Relaxed surfaces of Cu3SbS4 (Pmn21)

Miller indices refer to the conventional cell with roughly a = 7.6 Å, b = 6.5 Å, c = 6.3 Å. A slab's termination, or an adsorbate's site, needn't be the most stable one. Unless it was free, the lattice is the bulk crystal's, which may come from another functional.

A (100) slab (12 Cu, 16 S and 4 Sb atoms), relaxed in RPBE with the first 16 atoms held:
32
Lattice="6.394 0 0 0 6.7026 0 0 0 27.9223" pbc="T T F"
Sb 6.287 5.526 5.714
S 5.56 1.171 5.947
S 2.367 5.627 5.884
Cu 3.402 0.839 6.454
Cu 3.186 4.535 7.747
Cu 6.374 2.267 7.816
S 2.305 2.354 7.768
S 5.542 4.455 7.901
Sb 3.193 1.122 9.762
S 5.693 1.119 9.762
S 2.352 5.494 9.762
Cu 0.006 5.579 9.762
S 5.548 4.404 11.607
Cu 0.006 2.223 11.686
Cu 3.203 4.48 11.709
S 2.351 2.298 11.789
Cu 3.211 1.119 13.633
S 5.55 1.209 13.638
S 2.496 5.581 13.642
Sb 6.383 5.57 13.647
S 2.337 2.306 15.443
Cu 6.386 2.242 15.596
Cu 3.202 4.494 15.589
S 5.556 4.443 15.702
Sb 3.166 1.146 17.502
S 5.701 1.104 17.507
S 2.339 5.493 17.528
Cu 0.002 5.522 17.684
Cu 0.025 2.785 18.833
Cu 3.483 4.09 18.981
S 2.182 2.329 19.423
S 5.525 4.66 19.565

A (100) slab with O added as an adsorbate (12 Cu, 1 O, 16 S and 4 Sb atoms), relaxed in RPBE with the first 16 atoms held:
33
Lattice="6.394 0 0 0 6.7026 0 0 0 27.9223" pbc="T T F"
S 5.517 4.634 5.891
S 2.186 2.309 5.976
Cu 3.464 4.077 6.453
Cu 0.043 2.76 6.597
Cu 6.389 5.495 7.775
Sb 3.175 1.125 7.898
S 5.708 1.083 7.927
S 2.335 5.478 7.916
Cu 0.006 2.223 9.841
S 5.548 4.404 9.762
S 2.351 2.298 9.944
Cu 3.203 4.48 9.864
Cu 3.203 1.124 11.789
S 5.549 1.208 11.789
S 2.496 5.584 11.789
Sb 6.39 5.58 11.789
S 2.351 2.294 13.626
Cu 0 2.243 13.735
Cu 3.234 4.459 13.694
S 5.561 4.425 13.843
S 2.317 5.486 15.601
Sb 3.205 1.128 15.657
S 5.719 1.128 15.656
Cu 6.39 5.597 15.774
Cu 3.203 4.568 17.512
S 2.281 2.41 17.629
S 5.554 4.411 17.614
Cu 6.332 2.178 17.676
Cu 3.511 1.032 18.876
S 2.742 5.694 19.424
S 5.631 1.087 19.604
Sb 5.894 5.354 19.96
O 3.879 5.082 20.477

A (100) slab with O added as an adsorbate (12 Cu, 1 O, 16 S and 4 Sb atoms), relaxed in RPBE with the first 16 atoms held:
33
Lattice="6.394 0 0 0 6.7026 0 0 0 27.9223" pbc="T T F"
Sb 6.287 5.526 5.714
S 5.56 1.171 5.947
S 2.367 5.627 5.884
Cu 3.402 0.839 6.454
Cu 3.186 4.535 7.747
Cu 6.374 2.267 7.816
S 2.305 2.354 7.768
S 5.542 4.455 7.901
Sb 3.193 1.122 9.762
S 5.693 1.119 9.762
S 2.352 5.494 9.762
Cu 0.006 5.579 9.762
S 5.548 4.404 11.607
Cu 0.006 2.223 11.686
Cu 3.203 4.48 11.709
S 2.351 2.298 11.789
Cu 3.212 1.118 13.632
S 5.556 1.206 13.639
S 2.502 5.582 13.633
Sb 6.379 5.557 13.67
S 2.348 2.299 15.456
Cu 0.021 2.244 15.576
Cu 3.182 4.477 15.575
S 5.52 4.405 15.763
Sb 3.222 1.117 17.485
S 5.784 1.127 17.528
S 2.224 5.502 17.468
Cu 6.258 5.506 17.666
Cu 3.306 4.21 18.929
Cu 0.27 2.297 19.145
S 2.491 2.211 19.545
S 5.317 4.902 19.634
O 6.094 3.705 20.361

A (100) slab with O added as an adsorbate (12 Cu, 1 O, 16 S and 4 Sb atoms), relaxed in RPBE with the first 16 atoms held:
33
Lattice="6.394 0 0 0 6.7026 0 0 0 27.9223" pbc="T T F"
Sb 6.287 5.526 5.714
S 5.56 1.171 5.947
S 2.367 5.627 5.884
Cu 3.402 0.839 6.454
Cu 3.186 4.535 7.747
Cu 6.374 2.267 7.816
S 2.305 2.354 7.768
S 5.542 4.455 7.901
Sb 3.193 1.122 9.762
S 5.693 1.119 9.762
S 2.352 5.494 9.762
Cu 0.006 5.579 9.762
S 5.548 4.404 11.607
Cu 0.006 2.223 11.686
Cu 3.203 4.48 11.709
S 2.351 2.298 11.789
Cu 3.215 1.127 13.64
S 5.553 1.205 13.633
S 2.505 5.589 13.642
Sb 6.388 5.568 13.643
S 2.35 2.293 15.471
Cu 0.03 2.213 15.593
Cu 3.163 4.473 15.589
S 5.514 4.379 15.677
S 5.747 1.044 17.496
Cu 0.026 5.481 17.501
S 2.344 5.52 17.534
Sb 3.187 1.196 17.597
Cu 0.215 2.516 18.905
Cu 3.409 4.17 19.02
S 5.598 4.481 19.375
S 2.3 2.337 19.65
O 5.965 5.217 20.665

A (100) slab (12 Cu, 16 S and 4 Sb atoms), relaxed in RPBE with the first 16 atoms held:
32
Lattice="6.394 0 0 0 6.7026 0 0 0 27.9223" pbc="T T F"
S 5.517 4.634 5.891
S 2.186 2.309 5.976
Cu 3.464 4.077 6.453
Cu 0.043 2.76 6.597
Cu 6.389 5.495 7.775
Sb 3.175 1.125 7.898
S 5.708 1.083 7.927
S 2.335 5.478 7.916
Cu 0.006 2.223 9.841
S 5.548 4.404 9.762
S 2.351 2.298 9.944
Cu 3.203 4.48 9.864
Cu 3.203 1.124 11.789
S 5.549 1.208 11.789
S 2.496 5.584 11.789
Sb 6.39 5.58 11.789
S 2.355 2.297 13.633
Cu 0.005 2.25 13.725
Cu 3.216 4.485 13.723
S 5.556 4.427 13.832
S 5.721 1.131 15.639
Sb 3.203 1.123 15.666
S 2.346 5.477 15.663
Cu 0.027 5.608 15.719
S 5.542 4.451 17.534
Cu 6.379 2.26 17.599
S 2.307 2.359 17.661
Cu 3.184 4.54 17.677
Cu 3.406 0.844 18.966
S 5.567 1.168 19.472
S 2.374 5.632 19.545
Sb 6.294 5.524 19.719
